Relaxed structures from a DFT study of BuPO3H2 adsorbed on bare W(110)

They can include metastable forms and reference structures, such as a clean host or a free molecule. Learned potentials proposed many of the starting structures, and made any amorphous part.

A slab (C4H11O3PW84), relaxed in r2SCAN+rVV10 with the first 42 atoms held:
103
Lattice="12.9382 0 0 -5.9863 11.47 0 0 0 31" pbc="T T F"
W 3.862 0.273 5
W 11.586 0.819 5
W 6.373 1.365 5
W 1.159 1.912 5
W 8.883 2.458 5
W 3.669 3.004 5
W -1.545 3.55 5
W 6.179 4.096 5
W 0.966 4.643 5
W 8.69 5.189 5
W 3.476 5.735 5
W -1.738 6.281 5
W 5.986 6.827 5
W 0.772 7.374 5
W 8.497 7.92 5
W 3.283 8.466 5
W -1.931 9.012 5
W 5.793 9.558 5
W 0.579 10.104 5
W -4.635 10.651 5
W 3.09 11.197 5
W 0 0 7.235
W 7.724 0.546 7.235
W 2.51 1.092 7.235
W 10.235 1.639 7.235
W 5.021 2.185 7.235
W -0.193 2.731 7.235
W 7.531 3.277 7.235
W 2.317 3.823 7.235
W 10.042 4.37 7.235
W 4.828 4.916 7.235
W -0.386 5.462 7.235
W 7.338 6.008 7.235
W 2.124 6.554 7.235
W -3.09 7.101 7.235
W 4.635 7.647 7.235
W -0.579 8.193 7.235
W 7.145 8.739 7.235
W 1.931 9.285 7.235
W -3.283 9.832 7.235
W 4.441 10.378 7.235
W -0.772 10.924 7.235
W 3.864 0.272 9.467
W 11.587 0.817 9.469
W 6.373 1.365 9.474
W 1.171 1.926 9.479
W 8.882 2.458 9.473
W 3.671 3.003 9.47
W -1.548 3.55 9.466
W 6.179 4.098 9.471
W 0.965 4.642 9.469
W 8.689 5.191 9.472
W 3.466 5.717 9.483
W -1.739 6.283 9.471
W 5.984 6.829 9.469
W 0.773 7.375 9.47
W 8.496 7.921 9.475
W 3.285 8.465 9.468
W -1.931 9.012 9.473
W 5.794 9.559 9.476
W 0.581 10.105 9.473
W -4.636 10.652 9.47
W 3.091 11.197 9.475
W 0.002 0.009 11.642
W 7.732 0.54 11.645
W 2.518 1.08 11.616
W 10.233 1.635 11.64
W 5.033 2.176 11.623
W -0.214 2.736 11.613
W 7.537 3.273 11.634
W 10.044 4.37 11.639
W 4.847 4.914 11.616
W -0.4 5.469 11.622
W 7.343 6.008 11.637
W 2.113 6.569 11.616
W -3.095 7.104 11.643
W 4.633 7.644 11.636
W -0.583 8.194 11.634
W 7.146 8.739 11.637
W 1.931 9.288 11.637
W -3.283 9.83 11.638
W 4.44 10.377 11.637
W -0.768 10.924 11.633
W 2.314 3.824 11.802
O 2.37 3.845 13.855
H -0.371 4.119 14.026
H 1.09 1.493 14.357
H 1.804 6.339 14.753
O 0.047 4.163 14.931
P 1.468 3.509 15.025
H 3.893 7.706 15.049
O 1.324 1.954 15.195
H 2.439 8.679 15.241
H 3.823 5.207 15.642
C 3.01 7.857 15.677
C 2.178 6.586 15.756
C 2.984 5.417 16.312
H 1.288 6.752 16.373
C 2.184 4.121 16.532
H 3.352 8.168 16.668
H 2.828 3.328 16.919
H 1.37 4.266 17.247
H 3.417 5.701 17.276

A slab (C4H11O3PW84), relaxed in r2SCAN+rVV10 with the first 42 atoms held:
103
Lattice="12.9382 0 0 -5.9863 11.47 0 0 0 31" pbc="T T F"
W 3.862 0.273 5
W 11.586 0.819 5
W 6.373 1.365 5
W 1.159 1.912 5
W 8.883 2.458 5
W 3.669 3.004 5
W -1.545 3.55 5
W 6.179 4.096 5
W 0.966 4.643 5
W 8.69 5.189 5
W 3.476 5.735 5
W -1.738 6.281 5
W 5.986 6.827 5
W 0.772 7.374 5
W 8.497 7.92 5
W 3.283 8.466 5
W -1.931 9.012 5
W 5.793 9.558 5
W 0.579 10.104 5
W -4.635 10.651 5
W 3.09 11.197 5
W 0 0 7.235
W 7.724 0.546 7.235
W 2.51 1.092 7.235
W 10.235 1.639 7.235
W 5.021 2.185 7.235
W -0.193 2.731 7.235
W 7.531 3.277 7.235
W 2.317 3.823 7.235
W 10.042 4.37 7.235
W 4.828 4.916 7.235
W -0.386 5.462 7.235
W 7.338 6.008 7.235
W 2.124 6.554 7.235
W -3.09 7.101 7.235
W 4.635 7.647 7.235
W -0.579 8.193 7.235
W 7.145 8.739 7.235
W 1.931 9.285 7.235
W -3.283 9.832 7.235
W 4.441 10.378 7.235
W -0.772 10.924 7.235
W 3.862 0.274 9.471
W 11.585 0.817 9.474
W 6.372 1.362 9.473
W 1.163 1.917 9.474
W 8.88 2.456 9.474
W 3.667 2.998 9.473
W -1.549 3.547 9.462
W 6.18 4.095 9.474
W 0.972 4.643 9.481
W 8.689 5.19 9.472
W 3.473 5.73 9.48
W -1.74 6.285 9.468
W 5.99 6.831 9.46
W 0.774 7.381 9.474
W 8.498 7.923 9.47
W 3.279 8.46 9.475
W -1.932 9.016 9.471
W 5.795 9.562 9.473
W 0.58 10.103 9.474
W -4.634 10.655 9.475
W 3.088 11.193 9.476
W 0 0.012 11.636
W 7.727 0.536 11.642
W 2.505 1.115 11.64
W 10.235 1.639 11.635
W 5.023 2.178 11.629
W -0.209 2.75 11.64
W 7.543 3.26 11.635
W 10.029 4.362 11.646
W 4.878 4.913 11.6
W -0.449 5.468 11.592
W 7.356 6.012 11.636
W -3.093 7.113 11.636
W 4.649 7.643 11.627
W -0.578 8.192 11.641
W 7.144 8.738 11.63
W 1.933 9.26 11.649
W -3.282 9.837 11.637
W 4.437 10.371 11.639
W -0.769 10.921 11.635
W 2.282 3.806 11.695
W 2.161 6.567 11.684
O 2.274 5.199 13.459
H -0.123 4.27 13.968
H 4.624 5.356 14.245
H 1.079 7.386 14.284
H 7.054 5.329 14.75
P 1.566 5.353 14.814
O 0.236 4.545 14.869
O 1.319 6.87 15.093
H 5.036 3.947 15.212
C 4.966 5.04 15.245
C 6.333 5.649 15.508
H 6.29 6.741 15.48
H 2.68 3.693 16
C 2.57 4.772 16.154
C 3.937 5.46 16.29
H 3.808 6.547 16.274
H 6.72 5.347 16.484
H 1.964 4.903 17.055
H 4.326 5.213 17.282

A slab (C4H11O3PW84), relaxed in r2SCAN+rVV10 with the first 42 atoms held:
103
Lattice="12.9382 0 0 -5.9863 11.47 0 0 0 31" pbc="T T F"
W 3.862 0.273 5
W 11.586 0.819 5
W 6.373 1.365 5
W 1.159 1.912 5
W 8.883 2.458 5
W 3.669 3.004 5
W -1.545 3.55 5
W 6.179 4.096 5
W 0.966 4.643 5
W 8.69 5.189 5
W 3.476 5.735 5
W -1.738 6.281 5
W 5.986 6.827 5
W 0.772 7.374 5
W 8.497 7.92 5
W 3.283 8.466 5
W -1.931 9.012 5
W 5.793 9.558 5
W 0.579 10.104 5
W -4.635 10.651 5
W 3.09 11.197 5
W 0 0 7.235
W 7.724 0.546 7.235
W 2.51 1.092 7.235
W 10.235 1.639 7.235
W 5.021 2.185 7.235
W -0.193 2.731 7.235
W 7.531 3.277 7.235
W 2.317 3.823 7.235
W 10.042 4.37 7.235
W 4.828 4.916 7.235
W -0.386 5.462 7.235
W 7.338 6.008 7.235
W 2.124 6.554 7.235
W -3.09 7.101 7.235
W 4.635 7.647 7.235
W -0.579 8.193 7.235
W 7.145 8.739 7.235
W 1.931 9.285 7.235
W -3.283 9.832 7.235
W 4.441 10.378 7.235
W -0.772 10.924 7.235
W 3.862 0.272 9.472
W 11.587 0.821 9.476
W 6.375 1.365 9.472
W 1.157 1.912 9.469
W 8.884 2.458 9.475
W 3.671 3.001 9.463
W -1.543 3.55 9.471
W 6.18 4.096 9.47
W 0.974 4.66 9.481
W 8.689 5.189 9.473
W 3.476 5.734 9.469
W -1.74 6.282 9.469
W 5.986 6.828 9.47
W 0.772 7.373 9.473
W 8.496 7.921 9.472
W 3.273 8.45 9.483
W -1.931 9.012 9.474
W 5.792 9.56 9.469
W 0.581 10.105 9.471
W -4.636 10.652 9.475
W 3.092 11.196 9.469
W 0.002 0 11.636
W 7.723 0.55 11.637
W 2.51 1.09 11.64
W 10.234 1.64 11.637
W 5.022 2.185 11.631
W -0.185 2.738 11.645
W 7.536 3.272 11.643
W 2.331 3.81 11.609
W 10.04 4.369 11.639
W 4.837 4.906 11.621
W -0.403 5.464 11.621
W 7.339 6.003 11.633
W -3.092 7.103 11.633
W 4.65 7.644 11.615
W -0.595 8.202 11.622
W 7.149 8.74 11.639
W 1.921 9.303 11.617
W -3.29 9.835 11.644
W 4.441 10.376 11.636
W -0.778 10.926 11.635
W 2.124 6.555 11.796
O 2.06 6.663 13.877
H 1.206 4.184 14.077
H 4.658 7.363 14.519
H 4.387 4.826 14.564
H 6.66 5.921 14.644
H 6.934 8.43 14.699
O 1.523 4.429 14.989
P 2.318 5.775 15.069
C 4.041 5.479 15.378
C 4.857 6.774 15.428
C 6.354 6.512 15.519
H 8.226 7.614 15.576
C 7.152 7.805 15.573
H 4.127 4.902 16.304
H 0.936 6.842 16.335
H 4.527 7.391 16.269
H 6.57 5.893 16.396
O 1.833 6.487 16.39
H 6.903 8.389 16.462

A slab (C4H11O3PW84), relaxed in r2SCAN+rVV10 with the first 42 atoms held:
103
Lattice="12.9382 0 0 -5.9863 11.47 0 0 0 31" pbc="T T F"
W 3.862 0.273 5
W 11.586 0.819 5
W 6.373 1.365 5
W 1.159 1.912 5
W 8.883 2.458 5
W 3.669 3.004 5
W -1.545 3.55 5
W 6.179 4.096 5
W 0.966 4.643 5
W 8.69 5.189 5
W 3.476 5.735 5
W -1.738 6.281 5
W 5.986 6.827 5
W 0.772 7.374 5
W 8.497 7.92 5
W 3.283 8.466 5
W -1.931 9.012 5
W 5.793 9.558 5
W 0.579 10.104 5
W -4.635 10.651 5
W 3.09 11.197 5
W 0 0 7.235
W 7.724 0.546 7.235
W 2.51 1.092 7.235
W 10.235 1.639 7.235
W 5.021 2.185 7.235
W -0.193 2.731 7.235
W 7.531 3.277 7.235
W 2.317 3.823 7.235
W 10.042 4.37 7.235
W 4.828 4.916 7.235
W -0.386 5.462 7.235
W 7.338 6.008 7.235
W 2.124 6.554 7.235
W -3.09 7.101 7.235
W 4.635 7.647 7.235
W -0.579 8.193 7.235
W 7.145 8.739 7.235
W 1.931 9.285 7.235
W -3.283 9.832 7.235
W 4.441 10.378 7.235
W -0.772 10.924 7.235
W 3.864 0.273 9.473
W 11.585 0.821 9.469
W 6.375 1.365 9.474
W 1.159 1.911 9.473
W 8.885 2.457 9.468
W 3.671 3.003 9.469
W -1.537 3.567 9.481
W 6.179 4.096 9.472
W 0.965 4.642 9.47
W 8.689 5.189 9.47
W 3.476 5.735 9.468
W -1.739 6.282 9.471
W 5.986 6.829 9.473
W 0.761 7.357 9.48
W 8.496 7.92 9.474
W 3.281 8.468 9.468
W -1.931 9.013 9.47
W 5.793 9.56 9.474
W 0.582 10.104 9.469
W -4.635 10.651 9.474
W 3.09 11.197 9.475
W 7.724 0.548 11.635
W 2.513 1.094 11.644
W 10.242 1.642 11.636
W 5.025 2.183 11.643
W -0.175 2.716 11.619
W 7.527 3.278 11.636
W 2.331 3.813 11.625
W 10.021 4.37 11.614
W 4.828 4.913 11.635
W 7.332 6.014 11.636
W 2.139 6.545 11.61
W -3.108 7.11 11.622
W 4.637 7.648 11.637
W -0.59 8.206 11.614
W 7.136 8.744 11.646
W 1.934 9.281 11.636
W -3.289 9.835 11.634
W 4.445 10.376 11.636
W -0.773 10.928 11.635
W 6.952 11.466 11.639
W -0.39 5.463 11.799
O -0.532 5.463 13.874
H 1.17 3.453 14.065
H 2.184 6.496 14.528
H 2.371 8.983 14.564
H 0.111 8.012 14.687
H 0.419 10.542 14.909
O 1.06 3.799 14.995
P 0.342 5.188 15.074
C 1.492 6.502 15.385
C 0.81 7.867 15.522
C 1.82 9.008 15.517
H 1.894 11.171 15.638
C 1.16 10.366 15.694
H -1.272 4.52 16.341
H 2.086 6.244 16.267
H 2.569 8.843 16.299
O -0.529 5.134 16.386
H 0.212 7.891 16.437
H 0.649 10.436 16.658

A slab (C4H11O3PW84), relaxed in r2SCAN+rVV10 with the first 42 atoms held:
103
Lattice="12.9382 0 0 -5.9863 11.47 0 0 0 31" pbc="T T F"
W 3.862 0.273 5
W 11.586 0.819 5
W 6.373 1.365 5
W 1.159 1.912 5
W 8.883 2.458 5
W 3.669 3.004 5
W -1.545 3.55 5
W 6.179 4.096 5
W 0.966 4.643 5
W 8.69 5.189 5
W 3.476 5.735 5
W -1.738 6.281 5
W 5.986 6.827 5
W 0.772 7.374 5
W 8.497 7.92 5
W 3.283 8.466 5
W -1.931 9.012 5
W 5.793 9.558 5
W 0.579 10.104 5
W -4.635 10.651 5
W 3.09 11.197 5
W 0 0 7.235
W 7.724 0.546 7.235
W 2.51 1.092 7.235
W 10.235 1.639 7.235
W 5.021 2.185 7.235
W -0.193 2.731 7.235
W 7.531 3.277 7.235
W 2.317 3.823 7.235
W 10.042 4.37 7.235
W 4.828 4.916 7.235
W -0.386 5.462 7.235
W 7.338 6.008 7.235
W 2.124 6.554 7.235
W -3.09 7.101 7.235
W 4.635 7.647 7.235
W -0.579 8.193 7.235
W 7.145 8.739 7.235
W 1.931 9.285 7.235
W -3.283 9.832 7.235
W 4.441 10.378 7.235
W -0.772 10.924 7.235
W 3.867 0.28 9.477
W 11.582 0.814 9.466
W 6.372 1.355 9.474
W 1.165 1.917 9.461
W 8.882 2.455 9.473
W 3.675 3.001 9.493
W -1.54 3.561 9.472
W 6.175 4.087 9.487
W 0.965 4.654 9.486
W 8.688 5.191 9.461
W 3.483 5.717 9.48
W -1.744 6.283 9.469
W 5.982 6.828 9.464
W 0.754 7.378 9.459
W 8.501 7.922 9.475
W 3.281 8.458 9.473
W -1.932 9.018 9.475
W 5.793 9.555 9.476
W 0.583 10.107 9.466
W -4.638 10.646 9.469
W 3.091 11.194 9.472
W 7.724 0.546 11.632
W 2.504 1.075 11.624
W 10.236 1.621 11.636
W -0.215 2.71 11.597
W 7.597 3.264 11.608
W 10.05 4.373 11.633
W 7.354 5.995 11.621
W -3.098 7.109 11.631
W -0.588 8.212 11.606
W 7.142 8.734 11.636
W 1.928 9.297 11.634
W -3.289 9.834 11.64
W 4.438 10.374 11.633
W -0.774 10.942 11.641
W 6.953 11.461 11.633
W 5.013 2.152 11.716
W 2.226 3.776 11.714
W 4.9 4.929 11.664
W -0.416 5.466 11.709
W 2.13 6.598 11.654
W 4.638 7.63 11.658
O 4.844 3.572 13.281
H 4.005 3.542 13.781
O 2.218 4.094 13.809
P 1.758 5.608 13.799
O 0.07 5.508 13.99
H 4.283 7.528 14.04
H -0.222 4.715 14.468
H 6.375 8.458 15.036
H 6.421 6.695 15.077
C 4.423 7.522 15.14
H 4.229 5.388 15.319
C 2.225 6.213 15.454
C 5.902 7.574 15.471
H 3.913 8.428 15.485
H 1.75 7.19 15.589
C 3.736 6.287 15.707
H 1.752 5.513 16.153
H 6.058 7.603 16.552
H 3.899 6.271 16.79

A slab (C4H11O3PW84), relaxed in rev-vdW-DF2 with the first 42 atoms held:
103
Lattice="12.9809 0 0 -6.0061 11.5079 0 0 0 31.1023" pbc="T T F"
W 3.875 0.274 5.016
W 11.624 0.822 5.016
W 6.394 1.369 5.016
W 1.163 1.918 5.016
W 8.912 2.466 5.016
W 3.681 3.014 5.016
W -1.55 3.562 5.016
W 6.199 4.109 5.016
W 0.969 4.658 5.016
W 8.719 5.206 5.016
W 3.487 5.754 5.016
W -1.744 6.302 5.016
W 6.006 6.849 5.016
W 0.774 7.398 5.016
W 8.525 7.946 5.016
W 3.294 8.494 5.016
W -1.937 9.042 5.016
W 5.812 9.589 5.016
W 0.581 10.137 5.016
W -4.65 10.686 5.016
W 3.1 11.234 5.016
W 0 0 7.259
W 7.75 0.548 7.259
W 2.518 1.096 7.259
W 10.269 1.644 7.259
W 5.038 2.192 7.259
W -0.194 2.74 7.259
W 7.556 3.288 7.259
W 2.325 3.836 7.259
W 10.075 4.384 7.259
W 4.844 4.932 7.259
W -0.387 5.48 7.259
W 7.362 6.028 7.259
W 2.131 6.576 7.259
W -3.1 7.124 7.259
W 4.65 7.672 7.259
W -0.581 8.22 7.259
W 7.169 8.768 7.259
W 1.937 9.316 7.259
W -3.294 9.864 7.259
W 4.456 10.412 7.259
W -0.775 10.96 7.259
W 3.875 0.275 9.501
W 11.623 0.82 9.504
W 6.393 1.367 9.503
W 1.168 1.924 9.505
W 8.911 2.464 9.504
W 3.679 3.008 9.504
W -1.554 3.559 9.492
W 6.2 4.108 9.503
W 0.976 4.658 9.512
W 8.718 5.206 9.501
W 3.484 5.749 9.508
W -1.747 6.307 9.496
W 6.009 6.854 9.491
W 0.777 7.405 9.504
W 8.525 7.95 9.5
W 3.29 8.487 9.506
W -1.939 9.045 9.5
W 5.814 9.594 9.503
W 0.582 10.137 9.504
W -4.65 10.691 9.505
W 3.099 11.229 9.506
W 4.895 4.927 11.633
W -0.452 5.489 11.626
W 0.001 0.012 11.671
W 7.752 0.539 11.676
W 2.515 1.117 11.676
W 10.269 1.645 11.67
W 5.041 2.185 11.666
W -0.212 2.757 11.676
W 7.568 3.273 11.671
W 2.289 3.816 11.728
W 10.061 4.377 11.682
W 7.38 6.032 11.672
W 2.17 6.591 11.716
W -3.103 7.135 11.67
W 4.665 7.669 11.663
W -0.583 8.221 11.677
W 7.168 8.767 11.665
W 1.937 9.292 11.686
W -3.292 9.868 11.672
W 4.45 10.405 11.674
W -0.772 10.957 11.67
O 2.284 5.226 13.505
H -0.153 4.273 14.02
H 0.98 7.404 14.199
H 4.652 5.242 14.34
O 0.242 4.505 14.93
P 1.531 5.401 14.852
H 7.076 5.386 14.9
O 1.201 6.927 15.057
C 4.974 5.115 15.395
H 6.248 6.881 15.383
H 5.075 4.026 15.55
C 6.321 5.801 15.587
H 3.754 6.747 16.143
H 2.679 3.844 16.184
C 2.544 4.937 16.247
C 3.897 5.67 16.329
H 6.693 5.671 16.615
H 1.923 5.133 17.136
H 4.254 5.584 17.369

A slab (C4H11O3PW84), relaxed in vdW-DF2 with the first 42 atoms held:
103
Lattice="13.2824 0 0 -6.1456 11.7751 0 0 0 31.8246" pbc="T T F"
W 3.965 0.28 5.133
W 11.894 0.841 5.133
W 6.543 1.401 5.133
W 1.19 1.963 5.133
W 9.119 2.523 5.133
W 3.767 3.084 5.133
W -1.586 3.644 5.133
W 6.343 4.205 5.133
W 0.992 4.766 5.133
W 8.921 5.327 5.133
W 3.568 5.888 5.133
W -1.784 6.448 5.133
W 6.145 7.009 5.133
W 0.792 7.57 5.133
W 8.723 8.131 5.133
W 3.37 8.691 5.133
W -1.982 9.252 5.133
W 5.947 9.812 5.133
W 0.594 10.373 5.133
W -4.758 10.934 5.133
W 3.172 11.495 5.133
W 0 0 7.427
W 7.929 0.56 7.427
W 2.577 1.121 7.427
W 10.507 1.683 7.427
W 5.155 2.243 7.427
W -0.198 2.804 7.427
W 7.731 3.364 7.427
W 2.379 3.925 7.427
W 10.309 4.486 7.427
W 4.956 5.047 7.427
W -0.396 5.607 7.427
W 7.533 6.168 7.427
W 2.181 6.728 7.427
W -3.172 7.29 7.427
W 4.758 7.85 7.427
W -0.594 8.411 7.427
W 7.335 8.972 7.427
W 1.982 9.532 7.427
W -3.37 10.094 7.427
W 4.559 10.654 7.427
W -0.792 11.215 7.427
W 3.965 0.281 9.726
W 11.893 0.839 9.728
W 6.541 1.399 9.728
W 1.195 1.97 9.73
W 9.118 2.521 9.728
W 3.763 3.078 9.73
W -1.59 3.641 9.716
W 6.344 4.204 9.727
W 0.999 4.766 9.738
W 8.92 5.327 9.725
W 3.564 5.885 9.735
W -1.787 6.452 9.721
W 6.149 7.014 9.714
W 0.796 7.575 9.731
W 8.723 8.135 9.725
W 3.366 8.683 9.731
W -1.983 9.255 9.725
W 5.949 9.816 9.727
W 0.595 10.372 9.728
W -4.758 10.939 9.729
W 3.171 11.49 9.73
W 0.001 0.011 11.947
W 10.507 1.685 11.946
W 5.162 2.236 11.944
W 5.013 5.038 11.905
W -0.466 5.617 11.9
W 7.552 6.171 11.947
W -3.177 7.302 11.948
W 4.777 7.846 11.94
W 7.336 8.969 11.942
W -3.369 10.098 11.948
W 4.554 10.647 11.949
W -0.79 11.212 11.947
W 7.932 0.551 11.952
W 2.574 1.141 11.952
W -0.219 2.82 11.951
W 7.744 3.349 11.95
W 2.347 3.896 11.999
W 10.294 4.48 11.957
W 2.221 6.753 11.997
W -0.599 8.412 11.953
W 1.982 9.508 11.96
O 2.326 5.383 13.919
H -0.109 4.365 14.526
H 0.959 7.542 14.741
H 4.785 5.485 14.897
P 1.614 5.515 15.285
O 0.33 4.576 15.398
H 7.187 5.807 15.508
O 1.217 7.04 15.555
C 5.092 5.381 15.945
H 6.25 7.233 15.956
H 5.271 4.312 16.108
C 6.394 6.17 16.167
H 2.822 3.983 16.616
C 2.628 5.056 16.708
H 3.762 6.922 16.717
C 3.951 5.855 16.869
H 6.744 6.073 17.199
H 1.978 5.191 17.577
H 4.269 5.744 17.911

A slab (C4H11O3PW84), relaxed in rev-vdW-DF2 with the first 42 atoms held:
103
Lattice="12.9809 0 0 -6.0061 11.5079 0 0 0 31.1023" pbc="T T F"
W 3.875 0.274 5.016
W 11.624 0.822 5.016
W 6.394 1.369 5.016
W 1.163 1.918 5.016
W 8.912 2.466 5.016
W 3.681 3.014 5.016
W -1.55 3.562 5.016
W 6.199 4.109 5.016
W 0.969 4.658 5.016
W 8.719 5.206 5.016
W 3.487 5.754 5.016
W -1.744 6.302 5.016
W 6.006 6.849 5.016
W 0.774 7.398 5.016
W 8.525 7.946 5.016
W 3.294 8.494 5.016
W -1.937 9.042 5.016
W 5.812 9.589 5.016
W 0.581 10.137 5.016
W -4.65 10.686 5.016
W 3.1 11.234 5.016
W 0 0 7.259
W 7.75 0.548 7.259
W 2.518 1.096 7.259
W 10.269 1.644 7.259
W 5.038 2.192 7.259
W -0.194 2.74 7.259
W 7.556 3.288 7.259
W 2.325 3.836 7.259
W 10.075 4.384 7.259
W 4.844 4.932 7.259
W -0.387 5.48 7.259
W 7.362 6.028 7.259
W 2.131 6.576 7.259
W -3.1 7.124 7.259
W 4.65 7.672 7.259
W -0.581 8.22 7.259
W 7.169 8.768 7.259
W 1.937 9.316 7.259
W -3.294 9.864 7.259
W 4.456 10.412 7.259
W -0.775 10.96 7.259
W 3.881 0.281 9.508
W 11.621 0.817 9.496
W 6.392 1.36 9.505
W 1.169 1.924 9.491
W 8.912 2.462 9.502
W 3.687 3.011 9.524
W -1.545 3.573 9.501
W 6.195 4.1 9.517
W 0.968 4.67 9.516
W 8.717 5.208 9.491
W 3.494 5.736 9.51
W -1.75 6.304 9.498
W 6.001 6.85 9.495
W 0.758 7.402 9.489
W 8.529 7.948 9.505
W 3.291 8.485 9.502
W -1.938 9.047 9.505
W 5.812 9.586 9.505
W 0.585 10.14 9.496
W -4.654 10.681 9.499
W 3.101 11.23 9.501
W -0.217 2.718 11.635
W 7.621 3.273 11.641
W -0.592 8.239 11.641
W 7.75 0.546 11.669
W 2.513 1.078 11.661
W 10.269 1.628 11.67
W 2.232 3.785 11.74
W 10.082 4.389 11.667
W 4.919 4.946 11.7
W -0.418 5.481 11.739
W 7.379 6.017 11.657
W 2.141 6.624 11.691
W -3.11 7.132 11.666
W 4.657 7.654 11.69
W 7.165 8.761 11.671
W 1.934 9.328 11.67
W -3.299 9.866 11.674
W 4.452 10.406 11.668
W -0.775 10.98 11.677
W 6.977 11.499 11.667
W 5.023 2.159 11.752
O 4.876 3.587 13.33
H 4.019 3.568 13.824
O 2.241 4.109 13.848
P 1.773 5.636 13.854
O 0.061 5.528 14.022
H 4.307 7.505 14.147
H -0.239 4.723 14.497
H 6.428 6.662 15.221
H 6.394 8.437 15.174
C 4.425 7.509 15.257
H 4.214 5.367 15.469
C 2.207 6.216 15.541
C 5.906 7.551 15.608
H 3.917 8.431 15.591
H 1.726 7.199 15.677
C 3.715 6.284 15.83
H 1.712 5.501 16.223
H 6.052 7.583 16.7
H 3.85 6.284 16.926

A slab (C4H11O3PW84), relaxed in vdW-DF2 with the first 42 atoms held:
103
Lattice="13.2824 0 0 -6.1456 11.7751 0 0 0 31.8246" pbc="T T F"
W 3.965 0.28 5.133
W 11.894 0.841 5.133
W 6.543 1.401 5.133
W 1.19 1.963 5.133
W 9.119 2.523 5.133
W 3.767 3.084 5.133
W -1.586 3.644 5.133
W 6.343 4.205 5.133
W 0.992 4.766 5.133
W 8.921 5.327 5.133
W 3.568 5.888 5.133
W -1.784 6.448 5.133
W 6.145 7.009 5.133
W 0.792 7.57 5.133
W 8.723 8.131 5.133
W 3.37 8.691 5.133
W -1.982 9.252 5.133
W 5.947 9.812 5.133
W 0.594 10.373 5.133
W -4.758 10.934 5.133
W 3.172 11.495 5.133
W 0 0 7.427
W 7.929 0.56 7.427
W 2.577 1.121 7.427
W 10.507 1.683 7.427
W 5.155 2.243 7.427
W -0.198 2.804 7.427
W 7.731 3.364 7.427
W 2.379 3.925 7.427
W 10.309 4.486 7.427
W 4.956 5.047 7.427
W -0.396 5.607 7.427
W 7.533 6.168 7.427
W 2.181 6.728 7.427
W -3.172 7.29 7.427
W 4.758 7.85 7.427
W -0.594 8.411 7.427
W 7.335 8.972 7.427
W 1.982 9.532 7.427
W -3.37 10.094 7.427
W 4.559 10.654 7.427
W -0.792 11.215 7.427
W 3.971 0.289 9.731
W 11.89 0.835 9.719
W 6.539 1.391 9.729
W 1.196 1.968 9.713
W 9.119 2.52 9.725
W -1.581 3.656 9.723
W 6.338 4.197 9.745
W 0.993 4.779 9.748
W 8.92 5.329 9.712
W 3.571 5.87 9.747
W -1.79 6.451 9.721
W 6.141 7.009 9.716
W 0.78 7.572 9.718
W 8.727 8.133 9.728
W 3.366 8.68 9.725
W -1.983 9.258 9.729
W 5.947 9.81 9.728
W 0.598 10.375 9.718
W -4.761 10.93 9.723
W 3.174 11.49 9.725
W 3.772 3.081 9.756
W 7.932 0.556 11.944
W 2.571 1.105 11.938
W 10.507 1.661 11.944
W -0.224 2.78 11.909
W 7.811 3.344 11.913
W 10.316 4.492 11.941
W 7.554 6.16 11.931
W -3.184 7.302 11.941
W -0.612 8.433 11.915
W 7.33 8.964 11.947
W 1.978 9.542 11.945
W -3.377 10.094 11.949
W 4.556 10.646 11.945
W 7.139 11.767 11.941
W 5.14 2.193 12.03
W 2.265 3.859 12.023
W 5.05 5.078 11.978
W -0.44 5.612 12.003
W 2.199 6.798 11.992
W 4.769 7.829 11.953
W -0.792 11.238 11.951
O 5.026 3.671 13.638
H 4.208 3.647 14.175
O 2.301 4.263 14.168
P 1.824 5.79 14.242
O 0.082 5.699 14.367
H 4.324 7.763 14.808
H -0.244 4.954 14.909
H 6.453 6.782 15.74
H 4.233 5.471 15.917
C 4.448 7.632 15.891
H 6.433 8.54 15.9
C 2.216 6.301 15.988
H 1.741 7.272 16.156
C 5.948 7.62 16.232
C 3.726 6.345 16.34
H 3.963 8.5 16.354
H 1.7 5.563 16.614
H 6.106 7.523 17.31
H 3.819 6.25 17.427
